Relaxed surfaces of Ag3Pd4 (C2/m)

Miller indices refer to the conventional cell with roughly a = 9.4 Å, b = 2.8 Å, c = 8.5 Å, beta = 95.8°. A slab's termination, or an adsorbate's site, needn't be the most stable one. Unless it was free, the lattice is the bulk crystal's, which may come from another functional.

A (11-2) slab with H added as an adsorbate (Ag24HPd32), relaxed in r2SCAN with the first 28 atoms held:
57
Lattice="9.7942 0 0 -2.4336 9.851 0 0 0 21.3422" pbc="T T F"
Ag 4.063 1.415 5.872
Ag 8.96 1.415 5.872
Ag -0.819 4.268 5.889
Ag 4.078 4.268 5.889
Ag 1.643 8.413 5.922
Ag 6.541 8.413 5.922
Pd 1.601 0.026 6.031
Pd 6.498 0.026 6.031
Pd 1.601 2.833 6.034
Pd 6.498 2.833 6.034
Pd 1.625 5.631 6.064
Pd 6.522 5.631 6.064
Pd -0.804 7.074 6.056
Pd 4.093 7.074 6.056
Ag 3.285 2.819 8.239
Ag 8.182 2.819 8.239
Ag 0.843 9.824 8.245
Ag 5.74 9.824 8.245
Pd 0.81 1.42 8.263
Pd 5.707 1.42 8.263
Pd 0.826 4.219 8.297
Pd 5.723 4.219 8.297
Ag 3.295 5.647 8.292
Ag 8.192 5.647 8.292
Pd 0.837 7.02 8.314
Pd 5.734 7.02 8.314
Pd -1.61 8.467 8.287
Pd 3.287 8.467 8.287
Pd 0.024 0.001 10.53
Pd 4.922 0.007 10.535
Pd 0.035 2.802 10.549
Ag 2.465 1.377 10.554
Ag 7.361 1.377 10.553
Pd 4.934 2.81 10.557
Ag 2.47 4.201 10.608
Ag 7.371 4.205 10.607
Pd 0.052 5.603 10.586
Pd 4.941 5.599 10.592
Ag 7.376 7.047 10.601
Ag 2.478 7.051 10.597
Pd 0.037 8.406 10.558
Pd 4.929 8.406 10.563
Pd 4.126 1.383 12.789
Pd 9.021 1.388 12.787
Pd -0.75 4.185 12.815
Pd -0.75 6.997 12.82
Pd 4.154 7.031 12.835
Pd -0.769 9.798 12.794
Pd 4.125 9.812 12.799
Pd 4.143 4.153 12.852
Ag 1.671 8.464 12.924
Ag 6.579 8.472 12.925
Ag 1.662 2.738 12.96
Ag 6.576 2.752 12.962
Ag 1.667 5.604 12.994
Ag 6.588 5.607 12.981
H 3.751 5.606 13.687

A (11-2) slab with H added as an adsorbate (Ag24HPd32), relaxed in r2SCAN with the first 28 atoms held:
57
Lattice="9.7942 0 0 -2.4336 9.851 0 0 0 21.3422" pbc="T T F"
Ag 4.063 1.415 5.872
Ag 8.96 1.415 5.872
Ag -0.819 4.268 5.889
Ag 4.078 4.268 5.889
Ag 1.643 8.413 5.922
Ag 6.541 8.413 5.922
Pd 1.601 0.026 6.031
Pd 6.498 0.026 6.031
Pd 1.601 2.833 6.034
Pd 6.498 2.833 6.034
Pd 1.625 5.631 6.064
Pd 6.522 5.631 6.064
Pd -0.804 7.074 6.056
Pd 4.093 7.074 6.056
Ag 3.285 2.819 8.239
Ag 8.182 2.819 8.239
Ag 0.843 9.824 8.245
Ag 5.74 9.824 8.245
Pd 0.81 1.42 8.263
Pd 5.707 1.42 8.263
Pd 0.826 4.219 8.297
Pd 5.723 4.219 8.297
Ag 3.295 5.647 8.292
Ag 8.192 5.647 8.292
Pd 0.837 7.02 8.314
Pd 5.734 7.02 8.314
Pd -1.61 8.467 8.287
Pd 3.287 8.467 8.287
Pd 0.02 0.002 10.527
Pd 4.917 0.014 10.541
Pd 0.036 2.807 10.55
Ag 2.458 1.374 10.556
Ag 7.359 1.379 10.553
Pd 4.926 2.805 10.558
Ag 2.468 4.207 10.602
Ag 7.367 4.204 10.606
Pd 0.048 5.605 10.579
Pd 4.944 5.599 10.592
Ag 7.374 7.05 10.596
Ag 2.48 7.053 10.596
Pd 0.036 8.41 10.556
Pd 4.931 8.408 10.558
Pd 4.123 1.374 12.814
Pd 9.017 1.392 12.777
Pd -0.753 4.191 12.81
Pd 4.14 4.217 12.834
Pd -0.752 6.997 12.812
Pd 4.146 7.009 12.815
Pd -0.786 9.787 12.79
Pd 4.124 9.8 12.791
Ag 1.67 8.454 12.921
Ag 6.568 8.462 12.923
Ag 1.652 2.754 12.975
Ag 6.571 2.759 12.963
Ag 1.675 5.619 12.969
Ag 6.586 5.619 12.972
H 3.72 2.789 13.699

A (11-2) slab with S added as an adsorbate (Ag24Pd32S), relaxed in r2SCAN with the first 28 atoms held:
57
Lattice="9.7942 0 0 -2.4336 9.851 0 0 0 21.3422" pbc="T T F"
Ag 4.063 1.415 5.872
Ag 8.96 1.415 5.872
Ag -0.819 4.268 5.889
Ag 4.078 4.268 5.889
Ag 1.643 8.413 5.922
Ag 6.541 8.413 5.922
Pd 1.601 0.026 6.031
Pd 6.498 0.026 6.031
Pd 1.601 2.833 6.034
Pd 6.498 2.833 6.034
Pd 1.625 5.631 6.064
Pd 6.522 5.631 6.064
Pd -0.804 7.074 6.056
Pd 4.093 7.074 6.056
Ag 3.285 2.819 8.239
Ag 8.182 2.819 8.239
Ag 0.843 9.824 8.245
Ag 5.74 9.824 8.245
Pd 0.81 1.42 8.263
Pd 5.707 1.42 8.263
Pd 0.826 4.219 8.297
Pd 5.723 4.219 8.297
Ag 3.295 5.647 8.292
Ag 8.192 5.647 8.292
Pd 0.837 7.02 8.314
Pd 5.734 7.02 8.314
Pd -1.61 8.467 8.287
Pd 3.287 8.467 8.287
Pd 0.022 0 10.527
Pd 4.914 0.003 10.532
Ag 2.458 1.383 10.549
Pd 0.034 2.808 10.547
Ag 7.36 1.383 10.552
Pd 4.929 2.803 10.564
Ag 2.472 4.209 10.621
Ag 7.362 4.207 10.604
Pd 0.051 5.608 10.593
Pd 4.941 5.595 10.578
Ag 2.478 7.045 10.604
Ag 7.367 7.049 10.597
Pd 0.038 8.41 10.558
Pd 4.925 8.415 10.564
Pd 4.135 1.379 12.764
Pd 9.031 1.401 12.782
Pd -0.785 4.18 12.807
Pd -0.785 7.014 12.807
Pd 4.192 7.069 12.826
Pd -0.765 9.807 12.787
Pd 4.139 9.817 12.79
Pd 4.169 4.122 12.863
Ag 1.668 8.461 12.927
Ag 6.595 8.492 12.929
Ag 1.662 2.745 12.97
Ag 6.587 2.74 12.97
Ag 1.565 5.604 13.037
Ag 6.593 5.609 12.998
S 3.601 5.623 14.432

A (11-2) slab with S added as an adsorbate (Ag24Pd32S), relaxed in r2SCAN with the first 28 atoms held:
57
Lattice="9.7942 0 0 -2.4336 9.851 0 0 0 21.3422" pbc="T T F"
Ag 4.063 1.415 5.872
Ag 8.96 1.415 5.872
Ag -0.819 4.268 5.889
Ag 4.078 4.268 5.889
Ag 1.643 8.413 5.922
Ag 6.541 8.413 5.922
Pd 1.601 0.026 6.031
Pd 6.498 0.026 6.031
Pd 1.601 2.833 6.034
Pd 6.498 2.833 6.034
Pd 1.625 5.631 6.064
Pd 6.522 5.631 6.064
Pd -0.804 7.074 6.056
Pd 4.093 7.074 6.056
Ag 3.285 2.819 8.239
Ag 8.182 2.819 8.239
Ag 0.843 9.824 8.245
Ag 5.74 9.824 8.245
Pd 0.81 1.42 8.263
Pd 5.707 1.42 8.263
Pd 0.826 4.219 8.297
Pd 5.723 4.219 8.297
Ag 3.295 5.647 8.292
Ag 8.192 5.647 8.292
Pd 0.837 7.02 8.314
Pd 5.734 7.02 8.314
Pd -1.61 8.467 8.287
Pd 3.287 8.467 8.287
Pd 4.918 0.006 10.544
Ag 7.352 1.38 10.547
Pd 0.037 2.797 10.547
Pd -2.422 9.846 10.531
Ag 2.466 1.362 10.566
Pd 4.933 2.799 10.559
Ag 2.469 4.191 10.606
Ag 7.369 4.206 10.6
Pd 0.051 5.598 10.578
Pd 4.939 5.603 10.574
Ag 7.376 7.047 10.6
Ag 2.471 7.055 10.6
Pd 0.027 8.399 10.563
Pd 4.933 8.41 10.556
Pd 8.992 1.372 12.77
Pd 4.189 1.456 12.818
Pd -0.739 4.177 12.804
Pd 4.161 4.203 12.801
Pd -0.762 6.956 12.825
Pd 4.137 6.978 12.803
Pd -0.897 9.751 12.798
Pd 4.13 9.798 12.791
Ag 6.517 8.418 12.929
Ag 1.661 2.735 12.99
Ag 6.604 2.774 12.959
Ag 1.685 5.575 12.966
Ag 6.585 5.594 12.973
Ag 1.7 8.405 12.963
S 3.058 0.315 14.378
